Relaxed structures from a DFT study of interstitial H in amorphous Ga-Zn oxide (Ga:Zn = 1:2)

They can include metastable forms and reference structures, such as a clean host or a free molecule. Learned potentials proposed many of the starting structures, and made any amorphous part.

A periodic cell (Ga24HO84Zn48, net moment 1 μB), relaxed in r2SCAN:
157
Lattice="12.5613 0 0 0 12.5613 0 0 0 12.5613" pbc="T T T"
Zn 0.408 3.982 0.035
O 4.705 2.655 0.085
Ga 6.935 10.973 0.255
O 5.387 11.945 0.29
O 2.251 12.095 0.402
Zn 6.374 3.604 0.514
O 6.502 9.208 0.543
O 2.948 9.419 0.643
O 7.501 1.805 0.688
O 11.381 10.872 0.708
Ga 8.926 6.327 0.913
O 0.644 7.728 0.941
O 10.466 7.299 1.01
O 9.11 4.455 1.226
Zn 4.706 8.953 1.248
Zn 3.281 2.592 1.381
O 8.259 11.59 1.358
Zn 0.702 11.573 1.536
Zn 3.917 11.841 1.53
Zn 10.832 3.702 1.69
O 12.378 4.977 1.752
Ga 11.978 6.789 1.939
Ga 10.006 11.393 1.871
O 4.599 7.23 2.011
Zn 1.774 8.847 2.082
Ga 7.914 0.873 2.239
O 6.396 4.516 2.169
Zn 6.218 6.442 2.187
O 9.899 0.651 2.387
O 0.36 0.744 2.472
O 8.061 6.802 2.466
O 3.538 0.867 2.644
O 4.437 10.35 2.706
Ga 8.093 4.237 2.812
O 2.151 3.074 2.956
O 6.467 0.087 3.115
O 1.257 10.627 3.136
Ga 1.878 1.246 3.416
Ga 11.352 1.193 3.381
O 7.936 2.459 3.388
Zn 0.509 4.164 3.39
O 10.397 10.448 3.389
O 11.393 3.035 3.511
O 12.066 7.269 3.683
Ga 5.835 11.029 3.73
Zn 3.888 7.228 3.758
O 2.162 8.066 3.813
H 4.56 2.699 3.989
Zn 4.973 1.027 4.074
O 9.142 4.894 4.184
O 7.033 9.749 4.212
Zn 2.995 10.351 4.216
Zn 12.163 10.968 4.202
Zn 3.205 4.027 4.294
Zn 8.688 6.769 4.328
O 4.391 5.483 4.459
Zn 8.912 10.243 4.607
O 1.487 5.098 4.714
Ga 1.034 6.896 4.826
O 11.436 0.219 4.941
O 4.537 11.732 4.899
Zn 10.309 3.662 5.094
O 6.859 6.792 5.116
Zn 11.299 8.387 5.137
O 1.678 1.005 5.199
Ga 7.531 2.541 5.199
O 4.578 8.534 5.187
O 9.363 8.385 5.38
Ga 6.38 8.531 5.409
O 6.074 1.511 5.594
Ga 5.707 5.485 5.691
O 12.265 9.926 5.805
O 9.17 2.269 5.921
O 8.477 11.542 5.936
Zn 9.699 0.392 6.044
O 6.824 4.077 6.097
O 3.416 3.408 6.216
O 12.127 6.948 6.233
O 2.703 10.232 6.304
O 2.199 7.157 6.393
Zn 12.519 0.665 6.568
Ga 2.516 1.843 6.606
Ga 3.426 8.496 6.615
O 11.22 4.088 6.774
Zn 2.843 5.283 6.787
Zn 4.275 11.607 6.8
Zn 5.16 2.555 6.889
O 9.135 6.276 7.125
O 7.033 8.733 7.148
Ga 0.973 10.29 7.063
Ga 10.947 5.861 7.165
Ga 8.783 8.109 7.163
O 4.777 5.733 7.326
O 3.83 0.861 7.427
Zn 7.327 11.307 7.405
O 10.806 0.946 7.616
Zn 7.92 4.834 7.579
O 1.056 2.009 7.691
Zn 0.737 7.085 7.931
O 0.637 11.882 7.887
Zn 10.145 2.739 8.066
Zn 0.298 3.742 8.058
O 1.538 5.204 8.237
O 4.197 8.43 8.242
O 5.613 11.457 8.233
O 1.067 8.993 8.405
Zn 5.958 7.698 8.572
O 5.471 3.077 8.676
O 8.552 3.512 8.747
O 9.448 8.73 8.74
O 11.58 6.381 8.815
O 8.676 11.56 8.822
Zn 10.616 12.143 8.818
Ga 5.105 4.847 8.944
Zn 1.392 0.642 9.156
Zn 4.666 0.742 9.233
O 6.752 5.803 9.21
O 11.567 3.306 9.442
Zn 2.906 8.879 9.593
Zn 7.137 2.675 9.683
Zn 12.448 9.553 9.814
Zn 5.624 10.424 9.94
Zn 10.277 7.446 9.953
Ga 9.004 10.106 10
Zn 2.135 5.581 10.067
O 10.858 10.789 10.111
O 3.002 1.259 10.218
O 6.436 8.642 10.155
Zn 8.049 0.177 10.323
O 6.28 1.045 10.313
O 3.848 4.745 10.26
Zn 11.35 4.99 10.312
O 3.728 10.451 10.416
O 2.13 7.46 10.596
Ga 7.887 5.398 10.695
O 0.174 0.677 10.793
O 9.458 1.323 10.847
Zn 11.296 1.966 10.812
O 9.651 5.801 10.782
Zn 3.535 3.023 11.043
O 7.423 11.004 11.018
O 11.761 8.182 11.053
O 0.911 10.411 11.203
O 0.481 5.453 11.318
O 7.394 3.774 11.384
O 9.084 8.925 11.484
Zn 11.983 11.623 11.526
Ga 0.704 7.31 11.712
Ga 7.307 8.325 11.709
Zn 1.792 1.054 11.848
Ga 2.595 10.562 11.839
Zn 5.862 1.11 12.226
Zn 8.999 2.674 12.194
O 7.519 6.545 12.212
O 1.98 2.886 12.459
O 11.152 3.051 12.463
Zn 10.777 8.973 12.56

A periodic cell (Ga24HO84Zn48, net moment 1 μB), relaxed in HSE06:
157
Lattice="12.5613 0 0 0 12.5613 0 0 0 12.5613" pbc="T T T"
Zn 0.42 4.004 0.038
O 4.734 2.667 0.087
Ga 6.93 10.953 0.295
O 5.397 11.943 0.334
O 2.245 12.088 0.399
Zn 6.451 3.56 0.481
O 7.571 1.752 0.64
O 6.497 9.189 0.552
O 2.933 9.427 0.655
O 11.39 10.879 0.724
O 0.624 7.722 0.93
Ga 8.892 6.369 0.977
O 10.436 7.33 1.036
Zn 4.69 8.928 1.24
O 9.117 4.521 1.274
Zn 3.306 2.619 1.385
O 8.289 11.569 1.351
Zn 3.9 11.833 1.544
Zn 0.707 11.59 1.554
Zn 10.806 3.711 1.667
O 12.354 4.98 1.72
Ga 11.958 6.797 1.929
Ga 10.024 11.379 1.89
O 4.559 7.204 1.987
O 6.408 4.479 2.13
Zn 1.754 8.835 2.082
Ga 7.941 0.851 2.23
Zn 6.163 6.382 2.156
O 9.914 0.635 2.401
O 0.37 0.76 2.49
O 7.99 6.838 2.494
O 3.55 0.893 2.638
O 4.44 10.335 2.705
Ga 8.086 4.228 2.814
O 2.183 3.098 2.958
O 6.51 0.035 3.107
O 1.259 10.626 3.138
Zn 0.499 4.153 3.344
Ga 11.36 1.192 3.397
Ga 1.899 1.274 3.409
O 7.924 2.446 3.367
O 10.402 10.454 3.417
O 11.382 3.034 3.486
Zn 3.883 7.221 3.749
O 12.054 7.284 3.666
Ga 5.847 10.987 3.72
O 2.156 8.06 3.815
Zn 5.002 0.941 4.053
H 4.848 2.673 4.1
O 9.098 4.886 4.205
O 7.036 9.72 4.223
Zn 2.996 10.329 4.212
Zn 12.175 10.988 4.222
Zn 3.125 4.122 4.327
Zn 8.65 6.768 4.336
O 4.433 5.473 4.429
Zn 8.905 10.248 4.63
O 1.413 5.117 4.683
Ga 1.012 6.908 4.818
O 4.567 11.689 4.901
O 11.447 0.232 4.959
Zn 10.308 3.661 5.074
Zn 11.29 8.411 5.121
O 1.697 1.022 5.179
Ga 7.54 2.55 5.185
O 6.873 6.789 5.211
O 4.586 8.504 5.19
O 9.359 8.384 5.389
Ga 6.379 8.525 5.43
O 6.063 1.546 5.565
Ga 5.703 5.476 5.699
O 12.287 9.927 5.804
O 9.178 2.255 5.883
O 8.451 11.551 5.947
Zn 9.707 0.372 6.082
O 6.821 4.071 6.098
O 3.391 3.427 6.2
O 12.119 6.97 6.216
O 2.717 10.205 6.293
O 2.198 7.139 6.382
Zn 12.503 0.644 6.622
Ga 2.503 1.853 6.59
Ga 3.424 8.475 6.604
O 11.22 4.115 6.752
Zn 2.858 5.294 6.847
Zn 4.243 11.612 6.798
Zn 5.136 2.578 6.872
Ga 10.945 5.883 7.147
O 9.137 6.287 7.145
Ga 0.994 10.29 7.056
Ga 8.776 8.115 7.161
O 7.032 8.761 7.164
O 4.785 5.722 7.339
O 3.836 0.888 7.397
Zn 7.299 11.277 7.414
O 10.797 0.941 7.647
Zn 7.926 4.838 7.58
O 1.062 2.029 7.688
O 0.784 11.905 7.841
Zn 0.732 7.103 7.912
Zn 10.164 2.76 8.017
Zn 0.303 3.759 8.033
O 4.176 8.402 8.235
O 1.537 5.222 8.262
O 5.575 11.467 8.254
O 1.056 9.007 8.405
Zn 5.948 7.706 8.577
O 5.459 3.086 8.665
O 8.546 3.468 8.695
O 9.453 8.742 8.726
O 11.59 6.4 8.787
O 8.597 11.546 8.857
Ga 5.114 4.849 8.96
Zn 1.426 0.649 9.148
Zn 10.398 12.413 9.092
Zn 4.666 0.716 9.209
O 6.757 5.782 9.238
O 11.57 3.332 9.422
Zn 7.119 2.691 9.648
Zn 2.889 8.886 9.582
Zn 12.413 9.595 9.795
Zn 10.279 7.456 9.926
Ga 9.026 10.103 9.989
Zn 5.605 10.41 9.965
Zn 2.149 5.601 10.085
O 10.833 10.829 10.123
O 3.028 1.264 10.221
O 6.4 8.62 10.173
O 6.262 1.077 10.324
O 3.854 4.747 10.267
Zn 11.366 5.024 10.276
Zn 7.947 0.136 10.359
O 3.709 10.443 10.433
O 2.131 7.47 10.613
O 9.566 1.151 10.7
Ga 7.907 5.397 10.714
O 9.655 5.808 10.712
O 0.203 0.673 10.792
Zn 11.388 2.009 10.792
O 11.754 8.193 11.037
Zn 3.554 3.023 11.052
O 7.376 10.975 11.056
O 0.899 10.403 11.197
O 0.473 5.462 11.319
O 7.492 3.735 11.368
O 9.07 8.932 11.469
Zn 11.982 11.621 11.529
Ga 0.691 7.326 11.701
Ga 7.301 8.331 11.706
Zn 1.819 1.05 11.843
Ga 2.572 10.548 11.846
Zn 9.059 2.54 12.091
Zn 5.838 1.093 12.239
O 7.541 6.55 12.213
O 11.09 3.012 12.449
O 1.983 2.887 12.465
Zn 10.764 8.975 12.543

A periodic cell (Ga24HO84Zn48, charge -1), relaxed in r2SCAN:
157
Lattice="12.5613 0 0 0 12.5613 0 0 0 12.5613" pbc="T T T"
Zn 0.447 4 0.041
O 4.737 2.704 0.118
Ga 6.926 10.954 0.219
O 5.414 11.974 0.301
O 2.237 12.059 0.376
O 6.461 9.195 0.483
Zn 6.384 3.669 0.589
O 2.97 9.385 0.634
O 11.377 10.854 0.703
O 7.512 1.843 0.762
O 10.51 7.245 0.923
O 0.642 7.738 0.901
Ga 8.919 6.357 0.967
O 9.137 4.489 1.296
Zn 4.71 8.906 1.302
O 8.257 11.575 1.325
Zn 3.307 2.53 1.418
Zn 0.71 11.579 1.535
Zn 3.92 11.852 1.506
Zn 10.887 3.772 1.699
O 12.469 4.993 1.778
Ga 11.995 6.8 1.927
Ga 9.998 11.373 1.858
O 4.652 7.211 2.129
Zn 1.789 8.834 2.065
O 6.472 4.618 2.229
Ga 7.935 0.864 2.271
O 9.901 0.636 2.383
Zn 6.326 6.561 2.443
O 0.366 0.749 2.465
O 8.157 7.037 2.474
O 3.498 0.836 2.605
O 4.421 10.367 2.705
Ga 8.124 4.177 2.869
O 2.235 3.076 3.049
O 6.51 0.069 3.15
O 1.26 10.625 3.139
Ga 1.893 1.236 3.425
Ga 11.357 1.221 3.354
Zn 0.645 4.174 3.416
O 10.375 10.452 3.398
O 7.943 2.429 3.469
O 11.431 3.055 3.495
H 4.987 2.716 3.727
O 11.911 7.287 3.67
O 2.033 7.9 3.716
Ga 5.811 11.036 3.735
Zn 3.772 7.132 3.793
Zn 5.109 1.071 4.139
Zn 3.731 3.653 4.221
O 9.155 4.918 4.203
O 6.998 9.754 4.226
Zn 2.986 10.536 4.207
Zn 12.154 11.006 4.183
Zn 8.721 6.787 4.326
Zn 8.869 10.253 4.606
O 4.138 5.456 4.753
O 6.727 6.735 4.842
Ga 0.875 6.907 4.826
O 11.448 0.247 4.915
O 1.245 5.108 4.916
O 4.536 11.777 4.909
Zn 10.374 3.703 5.075
O 4.511 8.528 5.139
Zn 11.225 8.474 5.115
O 1.695 0.93 5.207
Ga 7.558 2.521 5.306
Ga 6.316 8.469 5.335
O 9.296 8.4 5.393
Ga 5.676 5.505 5.747
O 6.242 1.377 5.805
O 12.22 9.985 5.797
O 9.25 2.316 5.93
O 8.503 11.58 5.924
Zn 9.733 0.423 6.015
O 6.802 4.092 6.119
O 3.486 3.309 6.201
O 12.022 7.055 6.247
O 2.662 10.283 6.252
Zn 2.655 5.216 6.412
O 2.117 7.23 6.361
Zn 12.533 0.669 6.559
Ga 2.53 1.802 6.605
Ga 3.369 8.531 6.57
O 11.226 4.124 6.782
Zn 4.267 11.59 6.816
Zn 5.194 2.449 6.956
Ga 0.947 10.318 7.045
O 9.094 6.258 7.131
O 6.943 8.533 7.077
Ga 10.918 5.89 7.164
Ga 8.722 8.088 7.169
O 4.922 5.908 7.429
Zn 7.321 11.54 7.369
O 3.789 0.803 7.495
O 10.829 0.938 7.605
O 1.063 2.018 7.674
Zn 7.888 4.82 7.661
Zn 0.742 7.088 7.892
O 0.628 11.895 7.904
Zn 10.161 2.743 8.02
Zn 0.311 3.765 8.021
O 1.586 5.202 8.126
O 4.155 8.589 8.192
O 5.634 11.476 8.229
O 1.034 9.018 8.378
Zn 5.827 7.603 8.493
O 5.435 3.068 8.725
O 8.537 3.413 8.723
O 9.414 8.742 8.717
O 11.598 6.383 8.806
O 8.68 11.608 8.813
Zn 10.631 12.145 8.812
Ga 5.091 4.844 8.96
Zn 1.395 0.673 9.159
Zn 4.656 0.717 9.293
O 6.786 5.702 9.282
O 11.585 3.29 9.421
Zn 2.846 8.92 9.549
Zn 7.113 2.683 9.721
Zn 12.422 9.548 9.794
Zn 10.252 7.441 9.926
Zn 5.598 10.332 9.853
Zn 2.132 5.594 9.963
Ga 8.983 10.119 9.976
O 6.384 8.55 10.093
O 10.844 10.786 10.105
Zn 8.053 0.179 10.345
O 2.998 1.284 10.25
O 3.831 4.765 10.277
Zn 11.369 4.978 10.291
O 6.284 1.042 10.355
O 3.717 10.463 10.403
O 2.105 7.465 10.535
O 9.664 5.773 10.714
O 0.173 0.677 10.801
Zn 11.296 1.981 10.815
Ga 7.906 5.37 10.75
O 9.489 1.263 10.942
O 11.746 8.169 11.017
O 7.407 10.969 10.975
Zn 3.539 3.051 11.086
O 0.903 10.376 11.194
O 0.504 5.438 11.286
O 7.434 3.744 11.449
O 9.061 8.908 11.446
Zn 11.988 11.611 11.52
Ga 0.694 7.299 11.674
Ga 7.275 8.297 11.658
Ga 2.59 10.528 11.834
Zn 1.79 1.049 11.862
Zn 9.02 2.654 12.239
O 7.551 6.542 12.226
Zn 5.893 1.154 12.277
O 1.998 2.87 12.506
O 11.167 3.086 12.469
Zn 10.76 8.95 12.525

A periodic cell (Ga24HO84Zn48, charge -1), relaxed in HSE06:
157
Lattice="12.5613 0 0 0 12.5613 0 0 0 12.5613" pbc="T T T"
Zn 0.453 4.002 0.045
O 4.749 2.702 0.121
Ga 6.932 10.947 0.231
O 5.429 11.972 0.313
O 2.235 12.056 0.368
O 6.459 9.191 0.48
Zn 6.407 3.648 0.584
O 2.967 9.394 0.644
O 11.373 10.866 0.704
O 7.532 1.828 0.756
O 10.503 7.262 0.949
O 0.638 7.726 0.896
Ga 8.917 6.374 0.99
O 9.143 4.52 1.322
Zn 4.706 8.904 1.303
O 8.265 11.572 1.327
Zn 3.315 2.533 1.421
Zn 0.717 11.588 1.541
Zn 3.921 11.851 1.502
Zn 10.883 3.782 1.69
O 12.464 4.997 1.773
Ga 11.995 6.802 1.928
Ga 10.001 11.378 1.862
O 4.643 7.208 2.125
Zn 1.784 8.823 2.065
O 6.48 4.609 2.217
Ga 7.94 0.864 2.275
O 9.901 0.636 2.391
Zn 6.312 6.541 2.411
O 0.368 0.754 2.474
O 8.135 7.05 2.48
O 3.49 0.839 2.597
O 4.428 10.371 2.706
Ga 8.125 4.18 2.872
O 2.234 3.081 3.046
O 1.261 10.625 3.137
O 6.521 0.063 3.151
Ga 1.896 1.245 3.422
Ga 11.359 1.223 3.354
Zn 0.64 4.169 3.408
O 10.372 10.462 3.401
O 7.933 2.435 3.465
O 11.426 3.053 3.488
H 4.971 2.726 3.712
O 11.92 7.29 3.666
O 2.035 7.885 3.708
Ga 5.811 11.038 3.735
Zn 3.779 7.134 3.797
Zn 5.125 1.07 4.137
Zn 3.716 3.671 4.226
O 9.137 4.92 4.213
O 6.99 9.76 4.241
Zn 2.988 10.548 4.205
Zn 12.152 11.004 4.189
Zn 8.694 6.789 4.329
Zn 8.866 10.251 4.616
O 4.143 5.464 4.773
Ga 0.877 6.905 4.816
O 11.458 0.255 4.912
O 1.242 5.11 4.902
O 6.721 6.743 4.866
O 4.542 11.777 4.908
Zn 10.368 3.703 5.068
O 4.513 8.525 5.147
Zn 11.225 8.466 5.122
O 1.707 0.944 5.199
Ga 7.557 2.534 5.304
Ga 6.313 8.475 5.342
O 9.297 8.397 5.402
O 6.239 1.401 5.798
Ga 5.676 5.514 5.765
O 12.229 9.978 5.795
O 9.248 2.311 5.908
O 8.507 11.582 5.931
Zn 9.74 0.424 6.004
O 6.798 4.098 6.123
O 3.476 3.315 6.201
O 12.018 7.041 6.237
O 2.662 10.278 6.248
Zn 2.631 5.216 6.404
O 2.11 7.234 6.351
Zn 12.536 0.663 6.567
Ga 2.529 1.805 6.601
Ga 3.361 8.531 6.563
O 11.222 4.132 6.775
Zn 4.261 11.603 6.816
Zn 5.19 2.477 6.945
Ga 0.952 10.316 7.041
O 9.094 6.261 7.142
O 6.947 8.541 7.077
Ga 10.912 5.891 7.162
Ga 8.719 8.086 7.171
Zn 7.321 11.527 7.373
O 3.794 0.819 7.487
O 4.961 5.917 7.457
O 10.827 0.928 7.605
O 1.067 2.025 7.667
Zn 7.888 4.821 7.676
Zn 0.733 7.093 7.876
O 0.668 11.899 7.884
Zn 10.17 2.74 8.008
Zn 0.308 3.768 8.011
O 1.582 5.209 8.128
O 4.137 8.584 8.184
O 5.628 11.471 8.227
O 1.027 9.021 8.373
Zn 5.817 7.616 8.486
O 5.435 3.071 8.725
O 8.533 3.383 8.695
O 9.405 8.736 8.719
O 11.595 6.385 8.795
O 8.661 11.587 8.825
Zn 10.575 12.167 8.836
Ga 5.106 4.845 8.979
Zn 1.397 0.68 9.152
Zn 4.659 0.746 9.284
O 6.799 5.675 9.314
O 11.586 3.295 9.415
Zn 2.839 8.917 9.546
Zn 7.112 2.697 9.721
Zn 12.422 9.545 9.799
Zn 10.253 7.437 9.921
Zn 5.585 10.327 9.853
Zn 2.141 5.602 9.961
Ga 8.985 10.106 9.98
O 6.373 8.541 10.097
O 10.837 10.781 10.099
O 3.002 1.295 10.247
O 3.834 4.765 10.279
Zn 11.377 4.985 10.279
Zn 8.037 0.158 10.353
O 6.292 1.049 10.355
O 3.709 10.448 10.418
O 2.1 7.465 10.541
O 9.668 5.77 10.703
O 0.178 0.673 10.797
Zn 11.314 1.988 10.81
Ga 7.919 5.368 10.774
O 9.516 1.22 10.907
O 11.746 8.161 11.019
O 7.409 10.952 10.99
Zn 3.54 3.058 11.104
O 0.898 10.373 11.197
O 0.505 5.434 11.288
O 9.055 8.902 11.445
O 7.471 3.732 11.455
Zn 11.98 11.607 11.508
Ga 0.691 7.29 11.674
Ga 7.271 8.299 11.654
Zn 1.797 1.046 11.849
Ga 2.579 10.519 11.838
Zn 9.036 2.6 12.212
O 7.565 6.549 12.232
Zn 5.894 1.147 12.276
O 2.002 2.864 12.512
O 11.16 3.071 12.472
Zn 10.758 8.946 12.521

A periodic cell (Ga24HO84Zn48, charge +1), relaxed in r2SCAN:
157
Lattice="12.5613 0 0 0 12.5613 0 0 0 12.5613" pbc="T T T"
O 4.737 2.65 0.022
Zn 0.382 3.986 0.028
Zn 10.758 8.976 0.003
Zn 6.478 3.501 0.43
Ga 6.969 10.97 0.352
O 2.255 12.157 0.446
O 5.414 11.924 0.512
O 7.587 1.697 0.633
O 6.534 9.187 0.59
O 11.404 10.885 0.7
O 0.59 7.736 0.933
O 3.066 9.664 0.931
Ga 8.821 6.354 1.017
O 10.338 7.379 1.129
Zn 4.739 8.806 1.06
Zn 3.32 2.732 1.315
O 9.102 4.505 1.254
O 8.321 11.58 1.413
Zn 0.675 11.653 1.539
Zn 10.782 3.692 1.666
O 12.315 4.998 1.706
Zn 3.863 11.761 1.673
Ga 11.905 6.809 1.945
Ga 10.073 11.396 1.878
O 4.478 7.202 1.953
O 6.31 4.271 2.141
Zn 1.661 8.861 2.072
Ga 8.033 0.865 2.244
Zn 5.917 6.12 2.272
O 10.003 0.653 2.393
O 0.461 0.846 2.456
O 3.685 1.05 2.6
O 7.826 6.534 2.573
Ga 8.056 4.301 2.8
O 2.242 3.199 2.927
O 1.103 10.585 3.082
O 6.684 0.004 3.309
O 7.996 2.47 3.34
Zn 0.523 4.209 3.325
O 4.23 10.817 3.333
Ga 11.453 1.234 3.378
Ga 1.997 1.367 3.373
O 10.421 10.435 3.393
O 11.414 3.074 3.498
Zn 5.21 1.223 3.705
O 12.07 7.32 3.674
Zn 3.883 7.287 3.752
O 2.147 8.141 3.848
O 7.067 9.541 3.981
Ga 5.924 11.005 3.98
Zn 12.129 10.995 4.243
Zn 3.191 4.252 4.284
O 9.055 4.867 4.272
O 4.618 5.504 4.273
Zn 2.682 10.109 4.27
Zn 8.549 6.742 4.421
Zn 8.867 10.077 4.417
O 1.465 5.181 4.65
O 11.498 0.257 4.949
Ga 1 6.946 4.856
O 1.771 0.975 5.115
Ga 7.539 2.678 5.146
Zn 10.322 3.671 5.081
Zn 11.291 8.413 5.148
O 5.964 1.743 5.326
O 4.58 8.342 5.25
H 7.766 12.116 5.26
O 9.372 8.396 5.398
O 6.919 6.962 5.466
Ga 6.33 8.767 5.527
Ga 5.72 5.611 5.724
O 8.47 11.642 5.734
O 12.348 9.911 5.806
O 5.777 10.88 5.848
O 9.14 2.284 5.912
Zn 9.79 0.462 6.031
O 3.403 3.445 6.109
O 6.815 4.156 6.109
O 12.126 6.978 6.237
O 2.753 10.217 6.302
O 2.182 7.148 6.423
Ga 2.564 1.835 6.519
Zn 12.549 0.645 6.619
Ga 3.448 8.447 6.666
Zn 5.161 2.598 6.813
O 11.243 4.093 6.757
Zn 2.82 5.254 6.852
Zn 4.273 11.507 6.928
Ga 1.015 10.286 7.099
Ga 10.968 5.865 7.16
O 9.167 6.283 7.159
Ga 8.773 8.099 7.17
O 3.907 0.848 7.289
O 4.72 5.747 7.319
O 7.091 8.902 7.269
Zn 7.095 11.04 7.457
O 10.813 0.939 7.627
O 1.116 2.019 7.634
Zn 7.931 4.858 7.581
O 0.798 11.909 7.858
Zn 10.151 2.761 8.028
Zn 0.319 3.724 8.031
Zn 0.743 7.099 7.955
O 1.534 5.198 8.279
O 4.209 8.451 8.292
O 1.088 9.009 8.459
O 5.476 11.53 8.535
O 5.458 3.087 8.615
Zn 5.976 7.73 8.626
O 8.552 3.5 8.72
O 9.498 8.729 8.724
O 11.617 6.38 8.806
O 8.534 11.486 8.757
Ga 5.111 4.859 8.921
Zn 1.452 0.667 9.134
Zn 10.361 12.417 9.069
Zn 4.675 0.691 9.21
O 6.755 5.81 9.216
O 11.583 3.292 9.416
Zn 7.112 2.69 9.631
Zn 2.913 8.859 9.662
Zn 12.426 9.596 9.836
Zn 10.291 7.437 9.918
Ga 9.035 10.099 9.961
Zn 2.143 5.57 10.108
Zn 5.608 10.428 10.13
O 10.839 10.845 10.096
O 3.038 1.261 10.191
O 6.402 8.633 10.229
Zn 7.902 0.132 10.269
O 3.871 4.757 10.251
Zn 11.352 4.981 10.27
O 6.255 1.121 10.371
O 9.562 1.118 10.632
O 3.728 10.345 10.607
Ga 7.917 5.39 10.699
O 9.668 5.802 10.718
O 2.155 7.439 10.68
O 0.238 0.656 10.783
Zn 11.393 1.966 10.787
Zn 3.589 3.013 10.978
O 11.734 8.187 11.052
O 7.393 11.016 11.108
O 0.449 5.447 11.313
O 0.897 10.33 11.325
O 7.513 3.723 11.353
O 9.088 8.957 11.473
Zn 11.995 11.625 11.517
Ga 0.662 7.301 11.7
Ga 7.345 8.326 11.727
Zn 1.838 1.085 11.849
Ga 2.566 10.585 11.957
Zn 9.056 2.498 12.058
O 7.533 6.54 12.212
Zn 5.811 1.031 12.266
O 1.979 2.932 12.419
O 11.073 2.974 12.444

A periodic cell (Ga24HO84Zn48, charge +1), relaxed in HSE06:
157
Lattice="12.5613 0 0 0 12.5613 0 0 0 12.5613" pbc="T T T"
O 4.737 2.646 0.028
Zn 0.403 4.003 0.039
Zn 6.476 3.485 0.416
Ga 6.889 10.982 0.457
O 2.226 12.151 0.451
O 7.592 1.699 0.632
O 6.524 9.178 0.623
O 5.379 11.982 0.643
O 11.371 10.909 0.684
O 0.587 7.737 0.922
Ga 8.806 6.401 1.029
Zn 4.722 8.751 1.031
O 3.077 9.675 0.957
O 10.334 7.411 1.123
Zn 3.318 2.727 1.321
O 9.101 4.556 1.258
O 8.298 11.587 1.444
Zn 0.647 11.662 1.545
Zn 10.775 3.728 1.647
O 12.307 5.021 1.695
Zn 3.805 11.764 1.723
Ga 11.897 6.83 1.936
O 4.439 7.166 1.943
Ga 10.054 11.409 1.876
O 6.321 4.291 2.112
Zn 1.656 8.856 2.074
Ga 8.022 0.867 2.249
Zn 5.911 6.127 2.256
O 9.993 0.663 2.389
O 0.452 0.853 2.465
O 3.658 1.073 2.62
O 7.801 6.586 2.56
Ga 8.05 4.295 2.781
O 2.231 3.211 2.928
O 1.086 10.582 3.073
O 6.696 0.001 3.35
O 7.966 2.478 3.327
Zn 0.516 4.216 3.307
Ga 11.441 1.246 3.369
Ga 1.978 1.389 3.383
O 10.406 10.455 3.389
O 4.211 10.869 3.4
O 11.406 3.082 3.474
Zn 5.208 1.205 3.699
O 12.08 7.332 3.661
Zn 3.886 7.282 3.757
O 2.152 8.146 3.849
O 7.056 9.549 4
Ga 5.917 11.01 4.011
O 9.043 4.876 4.239
Zn 12.114 11 4.243
Zn 3.18 4.263 4.291
O 4.624 5.504 4.288
Zn 2.658 10.114 4.277
Zn 8.524 6.747 4.393
Zn 8.862 10.078 4.424
O 1.459 5.192 4.622
Ga 1.005 6.947 4.841
O 11.496 0.269 4.934
O 1.759 0.995 5.118
Ga 7.523 2.675 5.136
Zn 10.302 3.671 5.053
Zn 11.299 8.413 5.145
O 5.948 1.761 5.319
O 4.59 8.327 5.26
H 7.754 12.081 5.32
O 9.379 8.38 5.369
O 6.931 6.971 5.498
Ga 6.328 8.777 5.548
Ga 5.731 5.616 5.73
O 12.358 9.912 5.8
O 8.474 11.621 5.774
O 9.134 2.274 5.863
O 5.786 10.858 5.876
Zn 9.79 0.46 6.006
O 3.39 3.445 6.108
O 6.825 4.162 6.096
O 12.131 6.969 6.218
O 2.756 10.206 6.306
O 2.191 7.136 6.406
Ga 2.561 1.835 6.52
Zn 12.549 0.641 6.622
O 11.254 4.079 6.726
Ga 3.443 8.441 6.659
Zn 5.149 2.61 6.809
Zn 2.846 5.256 6.868
Zn 4.275 11.509 6.94
Ga 10.983 5.843 7.131
O 9.185 6.248 7.142
Ga 8.772 8.049 7.117
Ga 1.022 10.282 7.094
O 3.907 0.856 7.284
O 4.741 5.726 7.328
O 7.119 8.887 7.283
Zn 7.082 11.011 7.51
O 10.804 0.922 7.609
O 1.12 2.018 7.635
Zn 7.942 4.83 7.587
O 0.834 11.909 7.839
Zn 0.756 7.084 7.927
Zn 10.178 2.756 7.997
Zn 0.33 3.726 8.032
O 1.557 5.19 8.284
O 4.205 8.421 8.28
O 1.112 8.993 8.436
O 5.463 11.532 8.548
O 5.475 3.083 8.614
Zn 5.979 7.735 8.639
O 9.601 8.671 8.627
O 8.56 3.441 8.678
O 11.654 6.318 8.774
O 8.525 11.436 8.837
Ga 5.13 4.848 8.931
Zn 1.46 0.673 9.129
Zn 10.322 12.466 9.09
Zn 4.699 0.717 9.206
O 6.765 5.803 9.224
O 11.591 3.267 9.407
Zn 7.131 2.686 9.639
Zn 2.946 8.84 9.668
Zn 12.5 9.577 9.839
Ga 9.218 10.032 9.829
Zn 10.353 7.38 9.852
O 10.932 10.845 10.005
Zn 2.162 5.576 10.11
O 3.047 1.264 10.192
O 6.349 8.637 10.244
Zn 5.579 10.461 10.179
O 3.884 4.752 10.251
Zn 11.357 4.947 10.273
Zn 7.9 0.053 10.393
O 6.28 1.124 10.381
O 3.694 10.34 10.627
O 9.57 1.074 10.657
Ga 7.914 5.43 10.721
O 9.67 5.789 10.66
O 2.154 7.438 10.69
O 0.243 0.652 10.781
Zn 11.402 1.964 10.801
Zn 3.595 3.015 10.994
O 11.734 8.172 11.027
O 7.197 11.051 11.226
O 0.452 5.445 11.31
O 7.531 3.751 11.352
O 9.089 9.06 11.41
O 0.884 10.296 11.376
Zn 12 11.614 11.497
Ga 0.658 7.293 11.697
Ga 7.354 8.43 11.705
Zn 1.846 1.08 11.838
Ga 2.553 10.576 11.986
Zn 9.054 2.496 12.053
O 7.585 6.63 12.184
Zn 5.796 1.012 12.263
O 1.98 2.925 12.426
O 11.063 2.994 12.432
Zn 10.751 8.984 12.528
